Relaxed structures: β-Al0.25In0.25Ga1.5O3/β-Al0.25Ga1.75O3 on β-Al0.5In0.25Ga1.25O3(−201)

Each layer is strained to the substrate's lattice, and an alloy is one ordered cell. In a superlattice, the layers' middles were held while the interfaces relaxed.

A superlattice of the two layers (Al6Ga39In3O72), relaxed in r2SCAN:
120
Lattice="14.8576 0 0 0 3.054 0 5.8709 0 28.0797" pbc="T T T"
Ga 12.473 1.527 0.001
O 3.403 0 0.946
O 5.754 1.527 0.919
O 13.171 0 0.993
O 10.724 1.527 1.009
O 8.257 0 1.199
O 0.881 1.527 1.205
Ga 14.854 0 1.74
Ga 7.39 1.527 1.759
Ga 3.473 0 2.819
Ga 10.829 1.527 2.876
O 9.957 0 3.443
O 2.613 1.527 3.396
O 5.151 0 3.597
O 14.967 0 3.617
O 7.586 1.527 3.628
O 12.513 1.527 3.623
Al 8.523 0 4.642
Ga 13.211 0 4.606
Ga 5.835 1.527 4.595
Ga 1.095 1.527 4.651
O 1.789 0 5.634
O 6.853 0 5.619
O 9.186 1.527 5.58
O 14.196 1.527 5.649
O 4.337 1.527 5.841
O 11.71 0 5.85
Ga 3.461 0 6.391
Ga 10.834 1.527 6.4
Ga 6.936 0 7.486
Ga 14.287 1.527 7.518
O 6.062 1.527 8.036
O 13.414 0 8.077
O 8.614 0 8.239
O 3.567 0 8.255
O 11.042 1.527 8.265
O 15.975 1.527 8.252
Ga 16.663 0 9.247
Ga 9.296 1.527 9.241
Al 11.957 0 9.258
Ga 4.554 1.527 9.254
O 2.813 1.527 10.235
O 12.615 1.527 10.189
O 5.232 0 10.281
O 10.287 0 10.257
O 15.173 0 10.509
O 7.776 1.527 10.457
Ga 6.915 0 11.037
Ga 14.253 1.527 10.988
Ga 10.304 0 12.128
Ga 3.09 1.527 12.071
O 17.11 0 12.633
O 9.439 1.527 12.689
O 14.295 1.527 12.847
O 7.122 0 12.894
O 11.941 0 12.93
O 4.729 1.527 12.885
Ga 5.382 0 13.894
In 15.418 0 13.905
Al 8.033 1.527 13.898
Ga 12.583 1.527 13.945
O 8.659 0 14.869
O 6.383 1.527 14.874
O 13.521 0 15.001
O 16.174 1.527 15.09
O 3.9 0 15.164
O 11.113 1.527 15.179
Ga 17.871 1.527 15.703
Ga 10.273 0 15.757
Ga 6.567 1.527 16.729
Ga 13.708 0 16.858
O 5.721 0 17.295
O 12.863 1.527 17.429
O 10.548 0 17.609
O 15.364 0 17.643
O 8.194 1.527 17.566
O 17.801 1.527 17.556
In 4.041 0 18.622
Ga 8.824 0 18.607
Al 11.46 1.527 18.611
Ga 16.029 1.527 18.633
O 12.09 0 19.593
O 9.815 1.527 19.589
O 16.977 0 19.692
O 4.786 1.527 19.807
O 7.349 0 19.865
O 14.568 1.527 19.896
Ga 6.479 1.527 20.427
Ga 13.719 0 20.464
Ga 10.016 1.527 21.442
Ga 17.154 0 21.554
O 9.168 0 22.014
O 16.319 1.527 22.148
O 13.999 0 22.33
O 6.402 1.527 22.28
O 11.637 1.527 22.297
O 18.81 0 22.363
Ga 12.28 0 23.325
In 7.516 0 23.365
Al 14.914 1.527 23.362
Ga 19.477 1.527 23.35
O 15.553 0 24.305
O 5.594 0 24.413
O 13.251 1.527 24.367
O 10.798 0 24.57
O 8.269 1.527 24.561
O 18.035 1.527 24.638
Ga 17.17 0 25.179
Ga 9.97 1.527 25.195
Ga 13.281 1.527 26.249
Ga 5.832 0 26.271
O 12.399 0 26.829
O 19.845 1.527 26.851
O 7.521 0 27.045
O 14.945 1.527 27.03
O 17.352 0 27.051
O 10.044 1.527 27.058
Ga 15.621 0 28.046
Ga 8.239 1.527 28.005
Al 10.962 0 28.062
